Relaxed structures from a DFT study of the reaction SiH4(g) + Cl* → H* + SiH3Cl(g) (exchange with a surface group; the two bonds swap partners) at a surface Si atom on Cl-covered Si(001)-2×1, strained by −3.0% in its plane

They can include metastable forms and reference structures, such as a clean host or a free molecule. Learned potentials proposed many of the starting structures, and made any amorphous part.

A slab (Cl16H36Si113), relaxed in r2SCAN+rVV10 with the first 64 atoms held:
165
Lattice="14.9135 0 0 0 14.9135 0 0 0 27.5" pbc="T T F"
H 1.864 0.753 6
H 5.593 0.753 6
H 9.321 0.753 6
H 13.049 0.753 6
H 1.864 2.975 6
H 5.593 2.975 6
H 9.321 2.975 6
H 13.049 2.975 6
H 1.864 4.482 6
H 5.593 4.482 6
H 9.321 4.482 6
H 13.049 4.482 6
H 1.864 6.704 6
H 5.593 6.704 6
H 9.321 6.704 6
H 13.049 6.704 6
H 1.864 8.21 6
H 5.593 8.21 6
H 9.321 8.21 6
H 13.049 8.21 6
H 1.864 10.432 6
H 5.593 10.432 6
H 9.321 10.432 6
H 13.049 10.432 6
H 1.864 11.938 6
H 5.593 11.938 6
H 9.321 11.938 6
H 13.049 11.938 6
H 1.864 14.16 6
H 5.593 14.16 6
H 9.321 14.16 6
H 13.049 14.16 6
Si 1.864 1.864 6.993
Si 5.593 1.864 6.993
Si 9.321 1.864 6.993
Si 13.049 1.864 6.993
Si 1.864 5.593 6.993
Si 5.593 5.593 6.993
Si 9.321 5.593 6.993
Si 13.049 5.593 6.993
Si 1.864 9.321 6.993
Si 5.593 9.321 6.993
Si 9.321 9.321 6.993
Si 13.049 9.321 6.993
Si 1.864 13.049 6.993
Si 5.593 13.049 6.993
Si 9.321 13.049 6.993
Si 13.049 13.049 6.993
Si 0 1.864 8.38
Si 3.728 1.864 8.38
Si 7.457 1.864 8.38
Si 11.185 1.864 8.38
Si 0 5.593 8.38
Si 3.728 5.593 8.38
Si 7.457 5.593 8.38
Si 11.185 5.593 8.38
Si 0 9.321 8.38
Si 3.728 9.321 8.38
Si 7.457 9.321 8.38
Si 11.185 9.321 8.38
Si 0 13.049 8.38
Si 3.728 13.049 8.38
Si 7.457 13.049 8.38
Si 11.185 13.049 8.38
Si 3.757 0 9.767
Si 7.429 0 9.768
Si 11.213 0 9.767
Si 14.886 0 9.767
Si 3.757 3.729 9.767
Si 7.43 3.728 9.768
Si 11.212 3.729 9.768
Si 14.886 3.729 9.768
Si 3.756 7.457 9.768
Si 7.429 7.457 9.768
Si 11.214 7.457 9.767
Si 14.886 7.458 9.768
Si 3.757 11.185 9.768
Si 7.429 11.185 9.768
Si 11.213 11.185 9.767
Si 14.886 11.185 9.768
Si 1.865 0 11.09
Si 9.322 -0.001 11.09
Si 1.865 3.73 11.091
Si 9.321 3.728 11.092
Si 1.865 7.458 11.09
Si 9.322 7.456 11.09
Si 1.864 11.186 11.092
Si 9.321 11.185 11.091
Si 5.592 0 11.22
Si 13.05 0 11.218
Si 5.593 3.727 11.218
Si 13.049 3.728 11.219
Si 5.592 7.456 11.22
Si 13.049 7.456 11.219
Si 5.593 11.186 11.22
Si 13.049 11.185 11.219
Si 1.865 1.865 12.449
Si 9.321 1.863 12.45
Si 9.321 9.32 12.448
Si 1.864 5.594 12.451
Si 9.322 5.593 12.451
Si 1.864 9.322 12.451
Si 9.322 13.049 12.451
Si 1.865 13.05 12.451
Si 5.591 1.864 12.637
Si 13.049 1.864 12.636
Si 5.592 5.591 12.637
Si 13.048 5.592 12.638
Si 5.59 9.321 12.636
Si 13.049 9.32 12.636
Si 5.593 13.049 12.638
Si 13.049 13.049 12.636
Si 0.07 1.863 13.936
Si 3.657 1.864 13.939
Si 7.527 1.861 13.936
Si 11.115 1.863 13.938
Si 0.069 5.592 13.938
Si 3.658 5.593 13.939
Si 7.526 5.592 13.937
Si 11.115 5.593 13.941
Si 0.068 9.32 13.937
Si 3.658 9.32 13.94
Si 7.526 9.322 13.935
Si 11.113 9.321 13.938
Si 0.071 13.049 13.938
Si 3.659 13.048 13.94
Si 7.528 13.048 13.938
Si 11.116 13.048 13.938
Si 0.665 -0.001 15.194
Si 3.062 0 15.193
Si 8.124 -0.001 15.192
Si 10.521 -0.001 15.192
Si 0.665 3.727 15.191
Si 3.061 3.729 15.194
Si 8.123 3.726 15.187
Si 10.519 3.727 15.193
Si 0.665 7.457 15.192
Si 3.063 7.456 15.196
Si 8.122 7.457 15.188
Si 10.518 7.457 15.194
Si 0.666 11.185 15.191
Si 3.062 11.184 15.194
Si 8.124 11.184 15.193
Si 10.52 11.184 15.194
Cl 3.771 0.003 17.121
Cl 11.228 0.003 17.12
Cl 14.871 0 17.122
Cl 3.769 3.731 17.122
Cl 7.404 3.722 17.112
Cl 11.226 3.723 17.122
Cl 14.866 3.728 17.118
Cl 3.767 7.455 17.127
Cl 7.397 7.467 17.113
Cl 11.222 7.459 17.124
Cl 14.87 7.457 17.121
Cl 3.774 11.186 17.122
Cl 7.417 11.182 17.122
Cl 11.226 11.181 17.123
Cl 14.866 11.186 17.118
Cl 7.416 14.912 17.12
H 9.428 5.513 19.161
H 7.109 5.548 19.864
Si 8.498 5.897 20.247
H 8.587 7.357 20.486
H 8.861 5.171 21.487
